Relaxed surfaces of LiCo3O6 (C2/m)

Miller indices refer to the conventional cell with roughly a = 4.8 Å, b = 8.4 Å, c = 5.0 Å, beta = 108.8°. A slab's termination, or an adsorbate's site, needn't be the most stable one. Unless it was free, the lattice is the bulk crystal's, which may come from another functional.

A (001) slab (18 Co, 6 Li and 36 O atoms), relaxed in r2SCAN:
60
Lattice="4.8516 0 0 -0.0213 8.3096 0 0 0 28.5487" pbc="T T F"
Li 0.438 0.692 7.347
O 2.004 0.674 8.487
O 4.462 2.038 8.451
O 2 3.463 8.495
O 4.415 4.837 8.489
O 2.001 6.253 8.484
O 4.445 7.653 8.478
Co 3.629 3.457 9.392
Co 1.188 4.857 9.403
Co 3.615 6.225 9.412
Co 3.632 0.704 9.472
Co 1.211 2.08 9.462
Co 1.2 7.591 9.47
O 0.384 0.656 10.412
O 2.819 2.103 10.407
O 0.408 3.478 10.371
O 2.804 4.816 10.36
O 0.361 6.242 10.405
O 2.841 7.621 10.397
Li 2.043 3.496 11.846
Li 4.413 7.585 11.864
O 3.655 0.649 13.305
O 1.22 2.088 13.322
O 3.608 3.432 13.322
O 1.22 4.809 13.304
O 3.637 6.244 13.328
O 1.174 7.583 13.33
Co 0.405 0.672 14.274
Co 2.833 2.043 14.266
Co 0.391 3.456 14.273
Co 2.82 4.827 14.274
Co 0.398 6.198 14.276
Co 2.808 7.611 14.283
O 2.007 0.695 15.244
O 4.467 2.071 15.218
O 2.004 3.41 15.221
O 4.421 4.845 15.245
O 2.033 6.222 15.226
O 4.421 7.566 15.227
Li 1.228 2.069 16.685
Li 3.598 6.158 16.702
O 0.426 0.688 18.137
O 0.429 3.412 18.144
O 2.822 7.551 18.142
O 2.8 2.033 18.151
O 2.837 4.838 18.189
O 0.382 6.176 18.178
Co 2.031 0.64 19.077
Co 4.441 2.063 19.078
Co 2.026 3.429 19.136
Co 4.453 4.797 19.146
Co 4.43 7.574 19.087
Co 2.012 6.197 19.157
O 3.658 0.67 20.062
O 1.196 2.001 20.07
O 3.64 3.401 20.065
O 1.226 4.817 20.059
O 3.641 6.191 20.053
O 1.179 7.616 20.097
Li 0.373 0.653 21.201

A (001) slab (18 Co, 6 Li and 36 O atoms, net moment 1 μB), relaxed in r2SCAN with the first 20 atoms held:
60
Lattice="4.8516 0 0 -0.0213 8.3096 0 0 0 27.1037" pbc="T T F"
Li 2.014 3.452 11.86
Li 4.429 7.607 11.86
O 3.656 0.652 13.305
O 1.221 2.089 13.324
O 3.609 3.43 13.327
O 1.219 4.807 13.305
O 3.636 6.244 13.324
O 1.172 7.585 13.327
Co 0.405 0.672 14.274
Co 2.834 2.043 14.27
Co 0.392 3.456 14.278
Co 2.82 4.827 14.274
Co 0.398 6.198 14.27
Co 2.807 7.611 14.278
O 2.006 0.693 15.244
O 4.468 2.069 15.222
O 2.005 3.41 15.225
O 4.422 4.847 15.244
O 2.032 6.224 15.222
O 4.42 7.565 15.225
Li 0.414 0.689 7.435
Li 2.815 4.845 7.441
O 1.998 0.69 8.46
O 4.442 2.052 8.458
O 2.016 3.477 8.472
O 4.411 4.845 8.458
O 2.01 6.214 8.459
O 4.429 7.635 8.472
Co 3.612 0.695 9.467
Co 1.199 2.079 9.459
Co 3.632 3.454 9.461
Co 1.18 4.851 9.465
Co 3.615 6.227 9.462
Co 1.194 7.602 9.459
O 0.37 0.668 10.396
O 2.8 2.088 10.403
O 0.407 3.46 10.4
O 2.793 4.823 10.398
O 0.365 6.245 10.402
O 2.82 7.618 10.403
Li 1.206 2.039 16.701
Li 3.625 6.193 16.702
O 0.435 0.687 18.152
O 2.813 2.045 18.157
O 0.428 3.408 18.152
O 2.849 4.838 18.151
O 0.377 6.201 18.158
O 2.843 7.559 18.152
Co 2.04 0.655 19.128
Co 4.459 2.046 19.131
Co 2.032 3.434 19.128
Co 4.455 4.811 19.128
Co 2.023 6.198 19.131
Co 4.448 7.589 19.128
O 3.659 0.659 20.033
O 1.23 2.048 20.039
O 3.653 3.428 20.034
O 1.222 4.817 20.036
O 3.645 6.198 20.039
O 1.218 7.586 20.033
